Relaxed structures from a DFT study of these cases:
- H2O adsorbed on a full inhibitor layer of benzaldehyde (bound by benzaldehyde → C7H5O* + ½ H2; 2.0 per nm²) on bare W(110)
- the reaction C7H5O* + H2O → benzaldehyde + OH* at a full inhibitor layer of benzaldehyde (bound by benzaldehyde → C7H5O* + ½ H2; 2.0 per nm²) on bare W(110)

They can include metastable forms and reference structures, such as a clean host or a free molecule. Learned potentials proposed many of the starting structures, and made any amorphous part.

A slab (C21H17O4W84), relaxed in r2SCAN+rVV10 with the first 42 atoms held:
126
Lattice="12.9382 0 0 -5.9863 11.47 0 0 0 25" pbc="T T F"
W 3.862 0.273 6
W 11.586 0.819 6
W 6.373 1.365 6
W 1.159 1.912 6
W 8.883 2.458 6
W 3.669 3.004 6
W -1.545 3.55 6
W 6.179 4.096 6
W 0.965 4.643 6
W 8.69 5.189 6
W 3.476 5.735 6
W -1.738 6.281 6
W 5.986 6.827 6
W 0.772 7.374 6
W 8.497 7.92 6
W 3.283 8.466 6
W -1.931 9.012 6
W 5.793 9.558 6
W 0.579 10.104 6
W -4.635 10.651 6
W 3.09 11.197 6
W 0 0 8.235
W 7.724 0.546 8.235
W 2.51 1.092 8.235
W 10.235 1.639 8.235
W 5.021 2.185 8.235
W -0.193 2.731 8.235
W 7.531 3.277 8.235
W 2.317 3.823 8.235
W 10.042 4.37 8.235
W 4.828 4.916 8.235
W -0.386 5.462 8.235
W 7.338 6.008 8.235
W 2.124 6.554 8.235
W -3.09 7.101 8.235
W 4.635 7.647 8.235
W -0.579 8.193 8.235
W 7.145 8.739 8.235
W 1.931 9.285 8.235
W -3.283 9.832 8.235
W 4.441 10.378 8.235
W -0.772 10.924 8.235
W -1.752 6.297 10.447
W 0.775 7.369 10.44
W 5.804 9.553 10.445
W -4.649 10.669 10.448
W 3.86 0.256 10.459
W 11.587 0.815 10.453
W 6.384 1.393 10.473
W 1.157 1.924 10.48
W 8.882 2.459 10.479
W 3.68 3.011 10.493
W -1.537 3.56 10.475
W 6.179 4.099 10.469
W 0.982 4.659 10.489
W 8.676 5.175 10.482
W 3.481 5.731 10.475
W 5.976 6.809 10.48
W 8.496 7.93 10.451
W 3.29 8.475 10.475
W -1.923 8.99 10.453
W 0.585 10.103 10.481
W 3.103 11.218 10.499
W 5.031 2.195 12.586
W -0.169 2.678 12.63
W -0.392 5.484 12.638
W 7.368 6.042 12.583
W 7.146 8.691 12.612
W 1.846 9.276 12.634
W -3.287 9.813 12.608
W -0.799 10.993 12.574
W 7.726 0.552 12.745
W 2.563 1.08 12.74
W 10.355 1.701 12.69
W 2.344 3.833 12.734
W 10.051 4.379 12.705
W 2.12 6.688 12.686
W -3.131 7.064 12.677
W 4.64 7.67 12.696
W -0.597 8.206 12.748
W 4.45 10.379 12.683
W -5.939 11.46 12.699
W 7.545 3.269 12.783
W 4.815 4.921 12.794
C 0.815 4.728 14.247
O 0.864 3.347 14.347
C -2.532 8.335 14.298
C 3.152 11.048 14.272
O 1.898 10.461 14.38
C -4.707 9.6 14.528
C 9.083 0.965 14.738
C 2.063 5.297 14.744
O -1.189 8.323 14.656
H 7.72 8.63 14.741
C -3.263 9.543 14.743
C -2.591 10.835 14.65
C 8.997 3.835 14.848
C 3.265 4.461 14.843
C -5.482 10.811 14.836
C 1.231 0.572 14.918
C 2.68 0.63 14.904
C 7.805 1.662 14.868
C 10.319 1.698 14.892
C 10.266 3.136 14.851
C 4.66 6.509 14.856
C 2.156 6.721 14.905
C 3.463 7.32 14.863
H -1.517 10.836 14.903
C 7.761 3.097 15.007
C 4.569 5.069 15.003
H 6.957 1.103 15.249
H 3.148 3.457 15.234
H -1.816 3.684 15.23
H 9.009 4.851 15.227
H 5.569 6.966 15.231
H 3.545 8.346 15.206
H 0.729 1.428 15.347
H 1.316 7.255 15.327
H 11.159 1.199 15.354
H 6.556 10.699 15.432
H 3.151 1.364 15.549
H 6.975 3.538 15.604
H 5.301 4.573 15.626
H -1.357 6.459 15.612
O -1.522 5.843 16.341
H -1.766 6.419 17.07

A slab (C21H17O4W84), relaxed in r2SCAN+rVV10 with the first 42 atoms held:
126
Lattice="12.9382 0 0 -5.9863 11.47 0 0 0 25" pbc="T T F"
W 3.862 0.273 6
W 11.586 0.819 6
W 6.373 1.365 6
W 1.159 1.912 6
W 8.883 2.458 6
W 3.669 3.004 6
W -1.545 3.55 6
W 6.179 4.096 6
W 0.965 4.643 6
W 8.69 5.189 6
W 3.476 5.735 6
W -1.738 6.281 6
W 5.986 6.827 6
W 0.772 7.374 6
W 8.497 7.92 6
W 3.283 8.466 6
W -1.931 9.012 6
W 5.793 9.558 6
W 0.579 10.104 6
W -4.635 10.651 6
W 3.09 11.197 6
W 0 0 8.235
W 7.724 0.546 8.235
W 2.51 1.092 8.235
W 10.235 1.639 8.235
W 5.021 2.185 8.235
W -0.193 2.731 8.235
W 7.531 3.277 8.235
W 2.317 3.823 8.235
W 10.042 4.37 8.235
W 4.828 4.916 8.235
W -0.386 5.462 8.235
W 7.338 6.008 8.235
W 2.124 6.554 8.235
W -3.09 7.101 8.235
W 4.635 7.647 8.235
W -0.579 8.193 8.235
W 7.145 8.739 8.235
W 1.931 9.285 8.235
W -3.283 9.832 8.235
W 4.441 10.378 8.235
W -0.772 10.924 8.235
W -1.751 6.298 10.448
W 0.774 7.368 10.439
W 8.497 7.929 10.45
W 5.803 9.554 10.443
W -4.649 10.669 10.445
W 3.86 0.256 10.459
W 11.588 0.817 10.452
W 6.385 1.391 10.473
W 1.157 1.925 10.481
W 8.882 2.458 10.48
W 3.681 3.012 10.492
W -1.536 3.562 10.478
W 6.181 4.099 10.47
W 0.982 4.66 10.491
W 8.676 5.176 10.485
W 3.481 5.73 10.474
W 5.977 6.807 10.481
W 3.289 8.474 10.474
W -1.923 8.99 10.453
W 0.584 10.102 10.482
W 3.103 11.216 10.499
W 5.032 2.194 12.585
W -0.164 2.683 12.63
W -0.395 5.494 12.645
W 7.369 6.042 12.593
W 7.137 8.695 12.602
W 1.844 9.269 12.633
W -3.295 9.817 12.607
W -0.8 10.993 12.573
W 7.728 0.547 12.747
W 2.565 1.085 12.735
W 10.357 1.699 12.69
W 2.351 3.834 12.73
W 10.051 4.38 12.709
W 2.119 6.683 12.682
W -3.135 7.07 12.671
W 4.639 7.67 12.698
W 4.449 10.376 12.682
W -5.942 11.465 12.7
W 7.546 3.263 12.781
W 4.817 4.92 12.792
W -0.603 8.209 12.76
O 0.881 3.375 14.341
C 0.834 4.76 14.252
C -2.563 8.349 14.311
C 3.142 11.028 14.271
O 1.889 10.442 14.383
C -4.743 9.639 14.513
O -1.218 8.363 14.642
C 9.077 0.944 14.736
H 7.656 8.69 14.742
C -3.296 9.564 14.742
C -2.609 10.848 14.652
C 10.268 3.108 14.836
C 8.999 3.811 14.839
C 3.284 4.477 14.838
C 2.086 5.322 14.75
C -5.5 10.856 14.84
C 1.226 0.606 14.929
C 2.673 0.65 14.905
C 7.801 1.642 14.873
C 10.318 1.67 14.885
C 4.696 6.513 14.88
C 2.194 6.744 14.91
C 3.509 7.328 14.884
H -1.538 10.839 14.909
C 7.763 3.076 15.006
C 4.592 5.073 15.005
H 3.16 3.471 15.222
H -1.8 3.642 15.202
H 8.983 4.819 15.233
H 5.618 6.951 15.245
H 3.598 8.356 15.218
H 6.953 1.084 15.254
H 1.355 7.291 15.318
H 11.154 1.169 15.351
H 0.733 1.468 15.355
H 8.759 6.992 15.431
H 6.537 10.746 15.434
H 3.158 1.385 15.54
H 6.986 3.532 15.604
H 5.329 4.566 15.611
O 8.065 6.702 16.054
H 8.396 6.957 16.921

A slab (C14H11O3W84), relaxed in r2SCAN+rVV10 with the first 42 atoms held:
112
Lattice="12.9382 0 0 -5.9863 11.47 0 0 0 25" pbc="T T F"
W 3.862 0.273 6
W 11.586 0.819 6
W 6.373 1.365 6
W 1.159 1.912 6
W 8.883 2.458 6
W 3.669 3.004 6
W -1.545 3.55 6
W 6.179 4.096 6
W 0.965 4.643 6
W 8.69 5.189 6
W 3.476 5.735 6
W -1.738 6.281 6
W 5.986 6.827 6
W 0.772 7.374 6
W 8.497 7.92 6
W 3.283 8.466 6
W -1.931 9.012 6
W 5.793 9.558 6
W 0.579 10.104 6
W -4.635 10.651 6
W 3.09 11.197 6
W 0 0 8.235
W 7.724 0.546 8.235
W 2.51 1.092 8.235
W 10.235 1.639 8.235
W 5.021 2.185 8.235
W -0.193 2.731 8.235
W 7.531 3.277 8.235
W 2.317 3.823 8.235
W 10.042 4.37 8.235
W 4.828 4.916 8.235
W -0.386 5.462 8.235
W 7.338 6.008 8.235
W 2.124 6.554 8.235
W -3.09 7.101 8.235
W 4.635 7.647 8.235
W -0.579 8.193 8.235
W 7.145 8.739 8.235
W 1.931 9.285 8.235
W -3.283 9.832 8.235
W 4.441 10.378 8.235
W -0.772 10.924 8.235
W -1.769 6.279 10.443
W 5.802 9.532 10.437
W 3.863 0.273 10.469
W 11.596 0.801 10.453
W 6.382 1.396 10.48
W 1.172 1.925 10.47
W 8.888 2.454 10.475
W 3.693 3.027 10.479
W -1.527 3.555 10.471
W 6.195 4.12 10.495
W 0.976 4.659 10.493
W 8.676 5.164 10.488
W 3.471 5.739 10.476
W 5.968 6.802 10.487
W 0.751 7.372 10.455
W 8.483 7.893 10.466
W 3.278 8.48 10.474
W -1.941 9.007 10.46
W 0.584 10.122 10.472
W -4.632 10.644 10.455
W 3.098 11.212 10.493
W 2.549 1.049 12.593
W 5.014 2.169 12.595
W -0.149 2.638 12.636
W -3.084 7.11 12.6
W -0.628 8.21 12.602
W 7.135 8.764 12.57
W 1.827 9.277 12.638
W -3.309 9.8 12.639
W -0.83 10.938 12.593
W -5.948 11.445 12.601
W 7.729 0.561 12.739
W 10.356 1.686 12.682
W 2.333 3.831 12.735
W 10.098 4.366 12.67
W -0.396 5.469 12.695
W 2.114 6.686 12.684
W 4.622 7.691 12.686
W 4.453 10.37 12.696
W 7.56 3.265 12.77
W 4.808 4.93 12.77
W 7.342 6.035 12.782
C 0.814 4.617 14.266
C 3.131 11.04 14.265
O 0.887 3.236 14.363
O 1.875 10.464 14.369
C 9.079 0.955 14.731
C 2.061 5.22 14.731
O 7.684 6.316 14.705
C 10.324 3.081 14.821
C 9.075 3.816 14.797
C 4.605 6.524 14.826
C 3.383 7.298 14.842
C 10.335 1.649 14.886
C 7.815 1.68 14.864
C 3.287 4.427 14.855
C 2.103 6.653 14.889
C 7.816 3.118 14.983
C 4.567 5.083 14.986
H 7.641 7.192 15.101
H 3.204 3.419 15.246
H -1.73 3.597 15.178
H 9.079 4.839 15.152
H 5.498 7.001 15.204
H 3.434 8.32 15.197
H 6.958 1.146 15.261
H 11.169 1.124 15.329
H 1.253 7.152 15.331
H 7.06 3.606 15.583
H 5.34 4.625 15.587

A slab (C14H11O3W84), relaxed in r2SCAN+rVV10 with the first 42 atoms held:
112
Lattice="12.9382 0 0 -5.9863 11.47 0 0 0 25" pbc="T T F"
W 3.862 0.273 6
W 11.586 0.819 6
W 6.373 1.365 6
W 1.159 1.912 6
W 8.883 2.458 6
W 3.669 3.004 6
W -1.545 3.55 6
W 6.179 4.096 6
W 0.965 4.643 6
W 8.69 5.189 6
W 3.476 5.735 6
W -1.738 6.281 6
W 5.986 6.827 6
W 0.772 7.374 6
W 8.497 7.92 6
W 3.283 8.466 6
W -1.931 9.012 6
W 5.793 9.558 6
W 0.579 10.104 6
W -4.635 10.651 6
W 3.09 11.197 6
W 0 0 8.235
W 7.724 0.546 8.235
W 2.51 1.092 8.235
W 10.235 1.639 8.235
W 5.021 2.185 8.235
W -0.193 2.731 8.235
W 7.531 3.277 8.235
W 2.317 3.823 8.235
W 10.042 4.37 8.235
W 4.828 4.916 8.235
W -0.386 5.462 8.235
W 7.338 6.008 8.235
W 2.124 6.554 8.235
W -3.09 7.101 8.235
W 4.635 7.647 8.235
W -0.579 8.193 8.235
W 7.145 8.739 8.235
W 1.931 9.285 8.235
W -3.283 9.832 8.235
W 4.441 10.378 8.235
W -0.772 10.924 8.235
W -1.766 6.277 10.437
W 5.806 9.53 10.442
W 3.862 0.274 10.469
W 11.596 0.799 10.454
W 6.381 1.397 10.479
W 1.172 1.924 10.472
W 8.889 2.455 10.476
W 3.692 3.027 10.479
W -1.529 3.553 10.475
W 6.195 4.123 10.497
W 0.975 4.657 10.492
W 8.677 5.161 10.487
W 3.47 5.738 10.475
W 5.971 6.804 10.488
W 0.751 7.373 10.453
W 8.479 7.894 10.466
W 3.278 8.483 10.472
W -1.939 9.011 10.455
W 0.585 10.123 10.47
W -4.634 10.639 10.46
W 3.1 11.213 10.493
W 2.55 1.048 12.593
W 5.01 2.171 12.596
W -0.152 2.634 12.639
W -3.066 7.102 12.571
W -0.62 8.216 12.601
W 7.149 8.748 12.596
W 1.827 9.28 12.637
W -3.299 9.794 12.638
W -0.828 10.939 12.593
W -5.948 11.435 12.602
W 7.724 0.562 12.736
W 10.357 1.689 12.683
W 2.328 3.834 12.739
W 10.086 4.378 12.685
W -0.4 5.468 12.696
W 2.109 6.683 12.682
W 4.607 7.694 12.67
W 4.452 10.371 12.694
W 7.554 3.265 12.769
W 4.802 4.935 12.77
W 7.362 6.026 12.793
C 0.807 4.608 14.264
C 3.136 11.047 14.265
O 0.878 3.228 14.369
O 1.877 10.474 14.364
C 9.081 0.962 14.73
C 2.052 5.215 14.729
O 7.445 6.416 14.721
C 10.317 3.092 14.84
C 9.067 3.818 14.824
C 4.59 6.534 14.796
C 3.361 7.301 14.822
C 7.813 1.683 14.857
C 10.335 1.659 14.887
C 3.281 4.429 14.863
C 2.087 6.649 14.885
C 7.805 3.121 14.986
C 4.555 5.095 14.983
H 8.235 6.794 15.12
H 6.957 1.144 15.249
H -1.738 3.61 15.195
H 9.079 4.831 15.202
H 5.496 7.011 15.151
H 3.41 8.323 15.18
H 11.17 1.135 15.329
H 3.203 3.423 15.261
H 1.236 7.144 15.329
H 7.043 3.598 15.587
H 5.338 4.651 15.584

A slab (C14H11O3W84), relaxed in r2SCAN+rVV10 with the first 42 atoms held:
112
Lattice="12.9382 0 0 -5.9863 11.47 0 0 0 25" pbc="T T F"
W 3.862 0.273 6
W 11.586 0.819 6
W 6.373 1.366 6
W 1.159 1.912 6
W 8.883 2.458 6
W 3.669 3.004 6
W -1.545 3.55 6
W 6.18 4.096 6
W 0.966 4.643 6
W 8.69 5.189 6
W 3.476 5.735 6
W -1.738 6.281 6
W 5.986 6.827 6
W 0.772 7.374 6
W 8.497 7.92 6
W 3.283 8.466 6
W -1.931 9.012 6
W 5.793 9.558 6
W 0.579 10.104 6
W -4.635 10.651 6
W 3.09 11.197 6
W 0 0 8.235
W 7.724 0.546 8.235
W 2.51 1.092 8.235
W 10.235 1.639 8.235
W 5.021 2.185 8.235
W -0.193 2.731 8.235
W 7.531 3.277 8.235
W 2.317 3.823 8.235
W 10.042 4.37 8.235
W 4.828 4.916 8.235
W -0.386 5.462 8.235
W 7.338 6.008 8.235
W 2.124 6.554 8.235
W -3.09 7.1 8.235
W 4.635 7.647 8.235
W -0.579 8.193 8.235
W 7.145 8.739 8.235
W 1.931 9.285 8.235
W -3.283 9.832 8.235
W 4.442 10.378 8.235
W -0.772 10.924 8.235
W -1.766 6.286 10.442
W 5.802 9.531 10.439
W -4.632 10.647 10.449
W 3.864 0.274 10.465
W 11.594 0.805 10.452
W 6.383 1.39 10.482
W 1.171 1.928 10.467
W 8.885 2.455 10.47
W 3.694 3.028 10.484
W -1.53 3.56 10.473
W 6.186 4.102 10.47
W 0.979 4.661 10.493
W 8.675 5.18 10.505
W 3.474 5.738 10.476
W 5.97 6.8 10.488
W 0.753 7.369 10.457
W 8.494 7.908 10.467
W 3.281 8.477 10.477
W -1.944 8.997 10.467
W 0.584 10.117 10.474
W 3.098 11.211 10.492
W 2.549 1.049 12.588
W 5.015 2.168 12.594
W -0.142 2.645 12.633
W 7.343 6.002 12.643
W -0.641 8.193 12.604
W 7.12 8.801 12.564
W 1.831 9.277 12.641
W -3.321 9.806 12.639
W -0.835 10.932 12.591
W -5.951 11.455 12.599
W 7.728 0.559 12.737
W 10.354 1.684 12.685
W 2.342 3.831 12.735
W 10.102 4.345 12.663
W -0.397 5.48 12.693
W 2.123 6.686 12.69
W -3.107 7.128 12.694
W 4.632 7.675 12.692
W 4.447 10.371 12.693
W 7.551 3.264 12.776
W 4.832 4.922 12.786
C 0.824 4.646 14.265
O 8.476 6.669 14.337
C 3.132 11.039 14.266
O 0.893 3.261 14.356
O 1.877 10.463 14.374
C 9.08 0.955 14.728
C 2.077 5.233 14.735
H 8.259 7.518 14.748
C 10.311 3.094 14.81
C 9.055 3.821 14.796
C 4.663 6.478 14.85
C 3.458 7.28 14.848
C 7.812 1.673 14.865
C 10.332 1.658 14.881
C 3.285 4.415 14.854
C 2.156 6.666 14.892
C 7.805 3.11 14.989
C 4.58 5.038 14.999
H 9.068 4.847 15.146
H 3.181 3.407 15.239
H -1.747 3.613 15.173
H 5.564 6.94 15.234
H 3.528 8.301 15.207
H 6.959 1.134 15.262
H 11.165 1.143 15.338
H 1.324 7.185 15.345
H 7.042 3.58 15.593
H 5.328 4.547 15.605
